Orthorhombic Sc2ZrAs2SeS from first principles

Sc2ZrAs2SeS was built from Sc2ZrAs2S2 (Pmmm; itself a randomly generated crystal) by making a 2 + 2 superlattice of S and Se (001) planes ({001} on the underlying tetragonal axes).

The geometry is from PBEsol (VASP, 450 eV cutoff) under symmetry constraints. Values from the machine-learned potential MACE-MPA-0 follow a separate relaxation.

Computing times, on virtual CPUs of a shared server
Method | k-points | One run
PBEsol (VASP) | 6×6×3 | not given
r2SCAN (GPAW) | 6×6×3 | 39 min on 8 CPUs
MACE-MPA-0 | n/a | under 1 s on 1 CPU
One run is the wall time to compute the 14-atom cell from scratch, at fixed geometry with those k-points, plus any analysis of its bands, orbitals and charges, which differs between methods.

The density of states is a broadened average over interpolated bands, and can be 20% or more from the value at the Fermi level itself. The formation energy's elemental references include the S8 molecule. The k-mesh alone can make changes of about 3% in the density of states, so its trend here is hardly resolved.

Method | Formation energy (eV/atom) | Volume per atom (Å³) | Density of states within 0.4 eV of E_F (states/eV per atom)
PBEsol | −1.320 | 21.29 | 0.36
MACE-MPA-0 | −1.267 | 21.99 | n/a

It has no band gap in PBEsol.

At 0 K, MACE-MPA-0 finds a vibration that is very soft or unstable.

The crystal is orthorhombic (Pmm2). Its primitive cell in extended XYZ format, in Å:
14
Lattice="5.2671 0 0 0 5.3008 0 0 0 10.6767" pbc="T T T"
Se 0 0 10.676
Se 0 2.65 2.683
S 0 0 5.342
S 0 2.65 7.976
Sc 2.634 2.65 2.683
Sc 2.634 2.65 7.996
Sc 0 0 2.789
Sc 0 0 7.898
As 2.634 2.65 0.002
As 2.634 2.65 5.338
As 2.634 0 2.674
As 2.634 0 8.003
Zr 2.634 0 10.673
Zr 2.634 0 5.341